Relaxed structures from a DFT study of gaseous SnH3(SMe); name: trihydrido(methanethiolato)tin

They can include metastable forms and fragments. An ion may have rearranged or come apart. Learned potentials proposed many of the starting structures.

The neutral form of SnH3(SMe) (1 C, 6 H, 1 S and 1 Sn atoms, singlet), relaxed in ωB97X-D3(BJ):
9
pbc="F F F"
Sn -0.105 0.375 -1.53
H -0.749 -0.129 -3.017
H 1.594 0.472 -1.588
H -0.735 1.885 -1.057
C 0.064 -0.449 1.542
S -0.715 -1.239 0.101
H 1.144 -0.367 1.414
H -0.137 -1.085 2.404
H -0.361 0.538 1.731

The cation of SnH3(SMe) (1 C, 6 H, 1 S and 1 Sn atoms, charge +1, doublet), relaxed in ωB97X-D3(BJ):
9
pbc="F F F"
Sn -0.049 0.499 -1.673
H -0.782 -0.179 -3.022
H 1.626 0.396 -1.548
H -0.758 1.867 -0.994
C 0.049 -0.464 1.569
S -0.675 -1.195 0.113
H 1.124 -0.335 1.406
H -0.138 -1.112 2.423
H -0.397 0.523 1.727

The anion of SnH3(SMe) (1 C, 6 H, 1 S and 1 Sn atoms, charge -1, doublet), relaxed in ωB97X-D3(BJ):
9
pbc="F F F"
Sn -0.825 0.277 -1.348
H 0.622 1.205 -1.681
H -2.075 1.493 -1.433
H -1.066 -0.414 -3.028
C 0.775 -0.589 1.508
S -0.693 0.457 1.318
H 1.63 -0.17 0.969
H 0.592 -1.597 1.127
H 1.038 -0.662 2.567

The neutral form of SnH2(SMe) (1 C, 5 H, 1 S and 1 Sn atoms, doublet), relaxed in ωB97X-D3(BJ):
8
pbc="F F F"
Sn 0.164 1.801 -0.369
H -0.304 3.213 0.487
H 1.781 1.365 0.037
C -0.243 -1.38 -0.079
S -1.222 0.054 0.457
H -0.246 -1.472 -1.165
H -0.713 -2.266 0.348
H 0.782 -1.315 0.284

The cation of SnH2(SMe) (1 C, 5 H, 1 S and 1 Sn atoms, charge +1, singlet), relaxed in ωB97X-D3(BJ):
8
pbc="F F F"
Sn 0.071 1.774 -0.206
H -0.562 3.312 -0.001
H 1.53 1.467 -0.979
C -0.106 -1.42 0.192
S -1.132 0.032 0.614
H 0.009 -1.516 -0.885
H -0.668 -2.274 0.57
H 0.857 -1.374 0.695

The anion of SnH2(SMe) (1 C, 5 H, 1 S and 1 Sn atoms, charge -1, singlet), relaxed in ωB97X-D3(BJ):
8
pbc="F F F"
Sn 0.914 -1.826 0.816
H -0.862 -1.787 1.061
H 1.139 -0.41 1.892
C -0.323 0.905 -0.713
S 0.795 -0.416 -1.256
H -0.472 1.62 -1.528
H 0.097 1.427 0.149
H -1.289 0.488 -0.421
